Relaxed surfaces of Y12Ga3O5 (Ia-3d)

Miller indices refer to the conventional cell with roughly a = 15.3 Å. A slab's termination, or an adsorbate's site, needn't be the most stable one. Unless it was free, the lattice is the bulk crystal's, which may come from another functional.

A (110) slab (12 Ga, 20 O and 48 Y atoms), relaxed in RPBE:
80
Lattice="13.3849 0 0 -4.4616 12.6195 0 0 0 26.2287" pbc="T T F"
O 7.049 0.298 8.201
Y 2.119 4.823 8.202
Y 0.032 7.758 8.154
O -1.874 6.894 8.369
Y 12.038 1.692 8.626
Y 8.41 1.94 8.627
Y 7.101 10.539 8.634
Y 3.465 10.969 8.682
O 7.6 3.912 9.003
O 7.915 8.636 9.019
Y 5.475 4.172 9.095
Y 10.101 8.42 9.108
Ga 3.054 2.257 9.159
Ga -0.844 10.349 9.199
Y 5.257 0.236 9.486
Y -2.993 12.351 9.545
Y -1.721 5.366 9.953
Y 3.895 7.232 10.064
O 12.243 3.124 10.156
O 3.35 9.392 10.189
Ga 5.58 12.605 10.267
Ga 1.085 6.283 10.567
Y 0.94 3.3 10.979
Y 8.308 4.506 11.031
Y 7.267 8.028 11.049
Y 1.263 9.287 11.014
O 5.599 0.762 11.649
O -3.38 11.832 11.641
Ga 5.599 5.419 11.826
Ga 9.984 7.105 11.837
Y 11 2.367 11.926
Y 4.359 2.596 11.931
Y 4.605 10.201 11.908
Y -2.148 9.989 11.979
Y 7.706 1.159 12.126
Y 7.882 11.394 12.074
O 2.224 3.14 13.106
O 8.912 3.121 13.09
Y 2.778 5.577 13.055
Y -0.588 7.021 13.054
O -0.007 9.45 13.117
O 6.682 9.431 13.133
Y 1.643 0.711 13.17
Y 0.546 11.888 13.169
Y 10.112 5.084 14.149
Y 5.476 7.469 14.097
Y 0.083 3.68 14.244
Y 6.835 3.891 14.315
Y 8.769 8.677 14.297
Y 2.128 8.906 14.292
Ga 12.216 0.796 14.386
Ga 3.368 11.727 14.396
O -1.149 5.522 14.582
O 3.368 7.072 14.574
Y 9.498 1.718 15.174
Y 3.494 2.977 15.21
Y -1.292 9.61 15.245
Y 6.077 10.817 15.192
Ga -1.146 12.594 15.658
O 5.581 3.082 16.035
Ga 7.811 6.296 15.956
O 10.012 9.435 16.069
Y 6.127 0.922 16.158
Y -3.952 11.676 16.27
Y -0.763 6.042 16.678
Y 3.025 6.546 16.736
Ga 1.386 4.04 17.024
Y 12.332 2.111 17.115
Ga 0.823 8.567 17.064
Y 3.244 10.481 17.128
O 10.146 2.326 17.204
O 5.369 10.222 17.22
Y 5.696 4.661 17.541
Y 9.332 4.229 17.59
Y 9.807 8.001 17.597
Y 6.179 8.25 17.596
O 0.356 0.585 17.854
O 4.818 6.608 18.021
Y -0.11 11.133 18.022
Y 2.262 1.449 18.07

A (110) slab with H added as an adsorbate (12 Ga, 1 H, 20 O and 48 Y atoms), relaxed in RPBE with the first 56 atoms held:
81
Lattice="13.3849 0 0 -4.4616 12.6195 0 0 0 26.2287" pbc="T T F"
Y 0.032 7.758 6.904
O 7.049 0.298 6.951
Y 2.119 4.823 6.952
O -1.874 6.894 7.119
Y 12.038 1.692 7.376
Y 8.41 1.94 7.377
Y 7.101 10.539 7.384
Y 3.465 10.969 7.432
O 7.6 3.912 7.753
Y 5.475 4.172 7.845
O 7.915 8.636 7.769
Ga 3.054 2.257 7.909
Y 10.101 8.42 7.858
Ga -0.844 10.349 7.949
Y 5.257 0.236 8.236
Y -2.993 12.351 8.295
Y -1.721 5.366 8.703
Y 3.895 7.232 8.814
O 12.243 3.124 8.906
O 3.35 9.392 8.939
Ga 5.58 12.605 9.017
Ga 1.085 6.283 9.317
Y 0.94 3.3 9.729
Y 8.308 4.506 9.781
Y 7.267 8.028 9.799
Y 1.263 9.287 9.764
O 5.599 0.762 10.399
O -3.38 11.832 10.391
Ga 5.599 5.419 10.576
Ga 9.984 7.105 10.587
Y 11 2.367 10.676
Y 4.359 2.596 10.681
Y -2.148 9.989 10.729
Y 4.605 10.201 10.658
Y 7.882 11.394 10.824
Y 7.706 1.159 10.876
O 8.912 3.121 11.84
Y 2.778 5.577 11.805
Y -0.588 7.021 11.804
Y 1.643 0.711 11.92
O 2.224 3.14 11.856
O -0.007 9.45 11.867
O 6.682 9.431 11.883
Y 0.546 11.888 11.919
Y 5.476 7.469 12.847
Y 10.112 5.084 12.899
Y 0.083 3.68 12.994
Y 8.769 8.677 13.047
Y 2.128 8.906 13.042
Ga 12.216 0.796 13.136
Y 6.835 3.891 13.065
Ga 3.368 11.727 13.146
O -1.149 5.522 13.332
O 3.368 7.072 13.324
Y 9.498 1.718 13.924
Y 6.077 10.817 13.942
Y 3.488 2.977 13.956
Y -1.291 9.612 13.997
Ga -1.15 12.6 14.41
Ga 7.811 6.294 14.708
O 5.575 3.076 14.77
O 10.005 9.427 14.802
Y 6.12 0.927 14.922
Y -3.958 11.674 15.045
Y -0.762 6.049 15.426
Y 3.03 6.558 15.489
Ga 1.392 4.043 15.767
Ga 0.829 8.571 15.829
Y 3.254 10.477 15.847
Y 12.325 2.127 15.863
O 10.138 2.324 15.958
O 5.374 10.213 15.974
Y 9.311 4.219 16.345
Y 5.681 4.645 16.29
Y 9.807 8.012 16.348
Y 6.177 8.24 16.349
O 0.333 0.601 16.613
H 1.82 12.026 16.563
O 4.82 6.597 16.782
Y -0.162 11.124 16.773
Y 2.239 1.451 16.852

A (110) slab with H added as an adsorbate (12 Ga, 1 H, 20 O and 48 Y atoms), relaxed in RPBE with the first 56 atoms held:
81
Lattice="13.3849 0 0 -4.4616 12.6195 0 0 0 26.2287" pbc="T T F"
Y 0.032 7.758 6.904
O 7.049 0.298 6.951
Y 2.119 4.823 6.952
O -1.874 6.894 7.119
Y 12.038 1.692 7.376
Y 8.41 1.94 7.377
Y 7.101 10.539 7.384
Y 3.465 10.969 7.432
O 7.6 3.912 7.753
Y 5.475 4.172 7.845
O 7.915 8.636 7.769
Ga 3.054 2.257 7.909
Y 10.101 8.42 7.858
Ga -0.844 10.349 7.949
Y 5.257 0.236 8.236
Y -2.993 12.351 8.295
Y -1.721 5.366 8.703
Y 3.895 7.232 8.814
O 12.243 3.124 8.906
O 3.35 9.392 8.939
Ga 5.58 12.605 9.017
Ga 1.085 6.283 9.317
Y 0.94 3.3 9.729
Y 8.308 4.506 9.781
Y 7.267 8.028 9.799
Y 1.263 9.287 9.764
O 5.599 0.762 10.399
O -3.38 11.832 10.391
Ga 5.599 5.419 10.576
Ga 9.984 7.105 10.587
Y 11 2.367 10.676
Y 4.359 2.596 10.681
Y -2.148 9.989 10.729
Y 4.605 10.201 10.658
Y 7.882 11.394 10.824
Y 7.706 1.159 10.876
O 8.912 3.121 11.84
Y 2.778 5.577 11.805
Y -0.588 7.021 11.804
Y 1.643 0.711 11.92
O 2.224 3.14 11.856
O -0.007 9.45 11.867
O 6.682 9.431 11.883
Y 0.546 11.888 11.919
Y 5.476 7.469 12.847
Y 10.112 5.084 12.899
Y 0.083 3.68 12.994
Y 8.769 8.677 13.047
Y 2.128 8.906 13.042
Ga 12.216 0.796 13.136
Y 6.835 3.891 13.065
Ga 3.368 11.727 13.146
O -1.149 5.522 13.332
O 3.368 7.072 13.324
Y 9.498 1.718 13.924
Y 6.077 10.817 13.942
Y 3.49 2.965 13.976
Y -1.28 9.622 14.015
Ga -1.145 12.598 14.425
Ga 7.814 6.293 14.705
O 5.575 3.077 14.803
O 10.022 9.433 14.827
Y 6.135 0.917 14.866
Y -3.967 11.672 14.989
Y -0.74 6.052 15.425
Y 3.03 6.558 15.492
Ga 1.399 4.029 15.768
Ga 0.843 8.595 15.84
Y 12.33 2.11 15.862
Y 3.257 10.504 15.891
O 10.148 2.325 15.953
O 5.381 10.241 15.979
Y 9.334 4.229 16.339
Y 5.708 4.675 16.282
Y 9.799 7.985 16.338
Y 6.183 8.26 16.339
O 0.319 0.552 16.592
O 4.824 6.618 16.771
Y -0.128 11.213 16.828
Y 2.237 1.372 16.886
H 3.33 0.002 18.189

A (110) slab with OH added as an adsorbate (12 Ga, 1 H, 21 O and 48 Y atoms), relaxed in RPBE with the first 56 atoms held:
82
Lattice="13.3849 0 0 -4.4616 12.6195 0 0 0 26.2287" pbc="T T F"
Y 0.032 7.758 6.904
O 7.049 0.298 6.951
Y 2.119 4.823 6.952
O -1.874 6.894 7.119
Y 12.038 1.692 7.376
Y 8.41 1.94 7.377
Y 7.101 10.539 7.384
Y 3.465 10.969 7.432
O 7.6 3.912 7.753
Y 5.475 4.172 7.845
O 7.915 8.636 7.769
Ga 3.054 2.257 7.909
Y 10.101 8.42 7.858
Ga -0.844 10.349 7.949
Y 5.257 0.236 8.236
Y -2.993 12.351 8.295
Y -1.721 5.366 8.703
Y 3.895 7.232 8.814
O 12.243 3.124 8.906
O 3.35 9.392 8.939
Ga 5.58 12.605 9.017
Ga 1.085 6.283 9.317
Y 0.94 3.3 9.729
Y 8.308 4.506 9.781
Y 7.267 8.028 9.799
Y 1.263 9.287 9.764
O 5.599 0.762 10.399
O -3.38 11.832 10.391
Ga 5.599 5.419 10.576
Ga 9.984 7.105 10.587
Y 11 2.367 10.676
Y 4.359 2.596 10.681
Y -2.148 9.989 10.729
Y 4.605 10.201 10.658
Y 7.882 11.394 10.824
Y 7.706 1.159 10.876
O 8.912 3.121 11.84
Y 2.778 5.577 11.805
Y -0.588 7.021 11.804
Y 1.643 0.711 11.92
O 2.224 3.14 11.856
O -0.007 9.45 11.867
O 6.682 9.431 11.883
Y 0.546 11.888 11.919
Y 5.476 7.469 12.847
Y 10.112 5.084 12.899
Y 0.083 3.68 12.994
Y 8.769 8.677 13.047
Y 2.128 8.906 13.042
Ga 12.216 0.796 13.136
Y 6.835 3.891 13.065
Ga 3.368 11.727 13.146
O -1.149 5.522 13.332
O 3.368 7.072 13.324
Y 9.498 1.718 13.924
Y 6.077 10.817 13.942
Y 3.478 2.976 13.957
Y -1.296 9.617 13.995
Ga -1.147 12.601 14.442
Ga 7.817 6.286 14.712
O 5.564 3.086 14.762
O 9.999 9.431 14.795
Y 6.111 0.936 14.903
Y -3.958 11.681 15.047
Y -0.762 6.057 15.424
Y 3.034 6.562 15.489
Ga 1.393 4.049 15.766
Ga 0.833 8.582 15.823
Y 12.326 2.133 15.861
Y 3.279 10.469 15.858
O 10.139 2.313 15.961
O 5.39 10.209 15.981
Y 9.31 4.21 16.348
Y 5.684 4.63 16.303
Y 9.813 8.021 16.345
Y 6.181 8.224 16.347
O 0.329 0.606 16.615
O 4.822 6.584 16.786
Y -0.193 11.108 16.817
O 1.902 12.112 16.824
Y 2.233 1.454 16.869
H 6.561 0.077 17.58

A (110) slab with OH added as an adsorbate (12 Ga, 1 H, 21 O and 48 Y atoms), relaxed in RPBE with the first 56 atoms held:
82
Lattice="13.3849 0 0 -4.4616 12.6195 0 0 0 26.2287" pbc="T T F"
Y 0.032 7.758 6.904
O 7.049 0.298 6.951
Y 2.119 4.823 6.952
O -1.874 6.894 7.119
Y 12.038 1.692 7.376
Y 8.41 1.94 7.377
Y 7.101 10.539 7.384
Y 3.465 10.969 7.432
O 7.6 3.912 7.753
Y 5.475 4.172 7.845
O 7.915 8.636 7.769
Ga 3.054 2.257 7.909
Y 10.101 8.42 7.858
Ga -0.844 10.349 7.949
Y 5.257 0.236 8.236
Y -2.993 12.351 8.295
Y -1.721 5.366 8.703
Y 3.895 7.232 8.814
O 12.243 3.124 8.906
O 3.35 9.392 8.939
Ga 5.58 12.605 9.017
Ga 1.085 6.283 9.317
Y 0.94 3.3 9.729
Y 8.308 4.506 9.781
Y 7.267 8.028 9.799
Y 1.263 9.287 9.764
O 5.599 0.762 10.399
O -3.38 11.832 10.391
Ga 5.599 5.419 10.576
Ga 9.984 7.105 10.587
Y 11 2.367 10.676
Y 4.359 2.596 10.681
Y -2.148 9.989 10.729
Y 4.605 10.201 10.658
Y 7.882 11.394 10.824
Y 7.706 1.159 10.876
O 8.912 3.121 11.84
Y 2.778 5.577 11.805
Y -0.588 7.021 11.804
Y 1.643 0.711 11.92
O 2.224 3.14 11.856
O -0.007 9.45 11.867
O 6.682 9.431 11.883
Y 0.546 11.888 11.919
Y 5.476 7.469 12.847
Y 10.112 5.084 12.899
Y 0.083 3.68 12.994
Y 8.769 8.677 13.047
Y 2.128 8.906 13.042
Ga 12.216 0.796 13.136
Y 6.835 3.891 13.065
Ga 3.368 11.727 13.146
O -1.149 5.522 13.332
O 3.368 7.072 13.324
Y 9.498 1.718 13.924
Y 6.077 10.817 13.942
Y 3.489 2.967 13.978
Y -1.28 9.622 14.014
Ga -1.143 12.596 14.448
Ga 7.814 6.294 14.702
O 5.572 3.075 14.813
O 10.028 9.436 14.832
Y 6.132 0.917 14.858
Y -3.968 11.675 14.979
Y -0.744 6.055 15.425
Y 3.032 6.559 15.492
Ga 1.393 4.033 15.772
Ga 0.847 8.593 15.84
Y 12.328 2.106 15.864
Y 3.259 10.504 15.889
O 10.146 2.325 15.953
O 5.381 10.245 15.981
Y 9.336 4.23 16.339
Y 5.717 4.685 16.277
Y 9.793 7.979 16.335
Y 6.184 8.265 16.339
O 0.31 0.543 16.589
O 4.825 6.623 16.771
Y 2.232 1.378 16.888
Y -0.119 11.216 16.859
O 3.368 0.013 18.321
H 3.566 0.124 19.263

A (110) slab with N added as an adsorbate (12 Ga, 1 N, 20 O and 48 Y atoms), relaxed in RPBE with the first 56 atoms held:
81
Lattice="13.3849 0 0 -4.4616 12.6195 0 0 0 26.2287" pbc="T T F"
Y 0.032 7.758 6.904
O 7.049 0.298 6.951
Y 2.119 4.823 6.952
O -1.874 6.894 7.119
Y 12.038 1.692 7.376
Y 8.41 1.94 7.377
Y 7.101 10.539 7.384
Y 3.465 10.969 7.432
O 7.6 3.912 7.753
Y 5.475 4.172 7.845
O 7.915 8.636 7.769
Ga 3.054 2.257 7.909
Y 10.101 8.42 7.858
Ga -0.844 10.349 7.949
Y 5.257 0.236 8.236
Y -2.993 12.351 8.295
Y -1.721 5.366 8.703
Y 3.895 7.232 8.814
O 12.243 3.124 8.906
O 3.35 9.392 8.939
Ga 5.58 12.605 9.017
Ga 1.085 6.283 9.317
Y 0.94 3.3 9.729
Y 8.308 4.506 9.781
Y 7.267 8.028 9.799
Y 1.263 9.287 9.764
O 5.599 0.762 10.399
O -3.38 11.832 10.391
Ga 5.599 5.419 10.576
Ga 9.984 7.105 10.587
Y 11 2.367 10.676
Y 4.359 2.596 10.681
Y -2.148 9.989 10.729
Y 4.605 10.201 10.658
Y 7.882 11.394 10.824
Y 7.706 1.159 10.876
O 8.912 3.121 11.84
Y 2.778 5.577 11.805
Y -0.588 7.021 11.804
Y 1.643 0.711 11.92
O 2.224 3.14 11.856
O -0.007 9.45 11.867
O 6.682 9.431 11.883
Y 0.546 11.888 11.919
Y 5.476 7.469 12.847
Y 10.112 5.084 12.899
Y 0.083 3.68 12.994
Y 8.769 8.677 13.047
Y 2.128 8.906 13.042
Ga 12.216 0.796 13.136
Y 6.835 3.891 13.065
Ga 3.368 11.727 13.146
O -1.149 5.522 13.332
O 3.368 7.072 13.324
Y 9.498 1.718 13.924
Y 6.077 10.817 13.942
Y 3.517 2.959 13.966
Y -1.288 9.631 13.998
Ga -1.153 12.597 14.454
Ga 7.82 6.299 14.701
O 5.583 3.121 14.808
O 10.013 9.452 14.841
Y 6.137 0.867 15.03
Y -3.964 11.688 14.998
Y -0.761 6.034 15.429
Y 3.015 6.546 15.494
Ga 1.392 4.032 15.758
Ga 0.813 8.548 15.764
Y 12.316 2.114 15.868
O 10.126 2.311 15.958
O 5.451 10.232 15.973
Y 3.242 10.542 15.957
Y 9.331 4.229 16.332
Y 5.709 4.695 16.282
Y 9.826 7.977 16.333
Y 6.216 8.269 16.352
O 0.324 0.577 16.595
N 1.843 12.051 16.66
Y 2.227 1.447 16.815
O 4.814 6.651 16.755
Y -0.009 11.167 16.949

A (110) slab (12 Ga, 20 O and 48 Y atoms, net moment 0.3 μB), relaxed in r2SCAN:
80
Lattice="13.2367 0 0 -4.412 12.4798 0 0 0 26.0964" pbc="T T F"
Y 2.106 4.81 8.126
Y 0.025 7.662 8.095
O 6.948 0.289 8.23
O -1.864 6.801 8.362
Y 11.903 1.656 8.638
Y 8.347 1.887 8.563
Y 7.013 10.407 8.592
Y 3.433 10.828 8.634
O 7.487 3.779 9.045
O 7.822 8.526 9.009
Ga 3.041 2.273 9.099
Y 5.389 4.156 9.088
Y 9.985 8.301 9.095
Ga -0.829 10.204 9.23
Y 5.125 0.221 9.419
Y -2.939 12.237 9.527
Y -1.702 5.3 9.939
Y 3.87 7.185 10.037
O 12.1 3.093 10.145
O 3.286 9.315 10.171
Ga 5.479 12.459 10.249
Ga 1.078 6.216 10.495
Y 0.931 3.263 10.927
Y 8.212 4.433 11.026
Y 7.188 7.941 11.028
Y 1.238 9.142 10.982
O 5.558 0.748 11.528
O -3.336 11.678 11.597
Ga 5.524 5.346 11.795
Ga 9.876 7.007 11.795
Y 10.886 2.334 11.898
Y 4.297 2.55 11.86
Y -2.143 9.85 11.911
Y 4.548 10.092 11.874
Y 7.777 11.296 12.002
Y 7.625 1.126 12.106
O 2.197 3.101 13.024
O 8.819 3.074 13.042
Y 2.731 5.517 12.987
Y -0.572 6.912 12.985
Y 1.628 0.677 13.118
O -0.01 9.332 13.055
O 6.597 9.336 13.068
Y 0.513 11.761 13.072
Y 5.41 7.366 14.016
Y 10.008 5.041 14.099
Y 0.081 3.629 14.178
Y 6.77 3.852 14.242
Y 8.652 8.583 14.22
Y 2.093 8.798 14.214
Ga 12.095 0.762 14.337
Ga 3.3 11.605 14.325
O -1.119 5.451 14.539
O 3.334 6.979 14.536
Y 9.395 1.697 15.092
Y 3.455 2.916 15.088
Y -1.287 9.522 15.139
Y 5.99 10.689 15.085
Ga -1.133 12.445 15.586
O 5.49 3.067 15.937
Ga 7.728 6.225 15.883
O 9.896 9.332 15.926
Y 6.044 0.937 16.059
Y -3.926 11.524 16.229
Y -0.727 5.973 16.614
Y 2.93 6.49 16.657
Ga 1.419 3.981 16.875
Y 12.191 2.089 17.019
Ga 0.802 8.496 16.957
Y 3.172 10.37 17
O 10.027 2.28 17.105
O 5.27 10.081 17.094
Y 5.637 4.623 17.436
Y 9.22 4.173 17.495
Y 9.741 7.937 17.482
Y 6.144 8.178 17.514
O 0.345 0.596 17.76
O 4.755 6.566 17.852
Y -0.186 10.983 17.946
Y 2.245 1.427 17.983

A (110) slab (12 Ga, 20 O and 48 Y atoms, net moment 1.2 μB), relaxed in r2SCAN with the first 32 atoms held:
80
Lattice="13.2367 0 0 -4.412 12.4798 0 0 0 26.4513" pbc="T T F"
Y 8.288 4.476 11.217
Y 7.148 7.985 11.204
O 5.516 0.77 11.885
Ga 5.513 5.449 11.879
Ga 9.922 7.015 11.874
O -3.309 11.69 11.888
Y 4.313 2.602 11.997
Y -2.117 9.857 12.002
Y 10.93 2.312 12.173
Y 4.505 10.157 12.174
Y 7.637 1.138 12.257
Y 7.796 11.324 12.258
Y 2.742 5.536 13.048
Y -0.537 6.924 13.049
O 2.202 3.114 13.226
O 8.82 3.114 13.226
O -0.004 9.354 13.226
O 6.614 9.354 13.226
Y 1.662 0.691 13.403
Y 0.529 11.784 13.402
Y 10.003 5.09 14.194
Y 5.432 7.384 14.193
Y 6.711 3.916 14.279
Y 8.724 8.551 14.277
Y 2.109 8.851 14.45
Y 0.091 3.626 14.454
Ga 12.127 0.779 14.572
O -1.112 5.458 14.567
O 3.301 7.017 14.564
Ga 3.306 11.693 14.577
Y 9.353 1.752 15.235
Y 6.08 10.723 15.247
Y 9.02 5.033 7.811
Y 6.35 7.53 7.752
O 10.615 6.307 8.338
O 6.974 0.059 8.452
Y 11.757 1.796 8.842
O 7.816 8.597 8.837
Y 3.656 10.72 8.833
Y 8.24 1.746 8.87
Y 7.196 10.688 8.915
O 7.626 3.855 9.007
Y 10.001 8.225 9.121
Y 5.475 4.265 9.155
Ga 3.113 2.264 9.357
Ga -0.909 10.245 9.372
Y 5.198 0.109 9.724
Y -2.966 12.357 9.81
Y -1.64 5.348 10.061
Y 3.826 7.202 10.146
O -1.067 3.196 10.35
O 3.223 9.301 10.394
Ga 5.507 12.477 10.515
Ga 1.098 6.234 10.742
Y 1.012 3.297 11.097
Y 1.17 9.173 11.108
Y 3.378 2.929 15.33
Y -1.187 9.536 15.359
Ga -1.106 12.468 15.699
Ga 7.703 6.255 15.931
O 5.428 3.052 16.052
O -3.251 9.435 16.097
Y 6.042 0.957 16.296
Y -3.848 11.576 16.38
Y -0.741 6.12 16.644
Y 2.995 6.375 16.722
Ga 1.32 4.01 17.081
Ga 0.886 8.492 17.1
Y 12.214 1.977 17.331
Y 3.283 10.466 17.31
Y 9.36 4.447 17.507
O 5.41 10.101 17.502
Y 5.825 4.487 17.608
Y 6.039 7.997 17.578
Y 9.542 8.048 17.609
O 10.056 2.392 17.673
O 4.767 6.323 18.001
O 12.841 0.07 18.119
Y 8.574 1.274 18.657
Y 6.852 11.257 18.655
